Relaxed surfaces of ZrSi (Cmcm)

Miller indices refer to the conventional cell with roughly a = 3.8 Å, b = 9.9 Å, c = 3.7 Å. A slab's termination, or an adsorbate's site, needn't be the most stable one. Unless it was free, the lattice is the bulk crystal's, which may come from another functional.

A (111) slab (8 Si and 8 Zr atoms), relaxed in RPBE:
16
Lattice="5.3528 0 0 1.3471 5.1927 0 0 0 23.6604" pbc="T T F"
Si 5.451 0.622 7.42
Zr 1.331 3.127 7.793
Si 3.962 2.441 8.14
Zr 2.686 0.005 8.284
Si 5.373 3.42 10.113
Zr 5.35 0.675 10.247
Zr 2.645 2.764 10.776
Si 2.581 0.009 10.993
Si 4.084 1.002 12.667
Zr 5.367 3.44 12.884
Zr 1.314 0.336 13.414
Si 2.638 2.784 13.547
Zr 3.978 1.006 15.376
Si 4.049 3.763 15.52
Zr 1.328 3.077 15.868
Si 1.214 0.39 16.24

A (111) slab with O added as an adsorbate (1 O, 16 Si and 16 Zr atoms), relaxed in RPBE with the first 16 atoms held:
33
Lattice="-4.0056 5.1927 0 -6.6999 -5.1927 0 0 0 23.6604" pbc="T T F"
Si -6.602 -4.571 6.17
Si -5.255 0.622 6.17
Zr -5.369 -2.066 6.543
Zr -4.022 3.127 6.543
Si -8.091 -2.752 6.89
Si -6.743 2.441 6.89
Zr -8.02 0.005 7.034
Zr -2.667 0.005 7.034
Si -6.679 -1.773 8.863
Si -5.332 3.42 8.863
Zr -6.703 -4.518 8.997
Zr -5.355 0.675 8.997
Zr -4.055 -2.429 9.526
Zr -2.708 2.764 9.526
Si -8.125 0.009 9.743
Si -2.772 0.009 9.743
Si -6.632 1.004 11.441
Si -1.267 1.01 11.41
Zr -6.693 -1.741 11.625
Zr -5.342 3.436 11.619
Zr -9.398 0.339 12.158
Zr -4.032 0.344 12.156
Si -4.075 -2.411 12.309
Si -2.728 2.798 12.284
Zr -1.411 1.011 14.113
Si -8.014 -1.475 14.234
Si -2.64 -1.393 14.183
Zr -6.806 1.031 14.222
Zr -5.362 -2.164 14.65
Zr -4.044 3.026 14.613
Si -9.638 0.28 14.995
Si -4.192 0.368 14.988
O -8.466 1.369 15.705
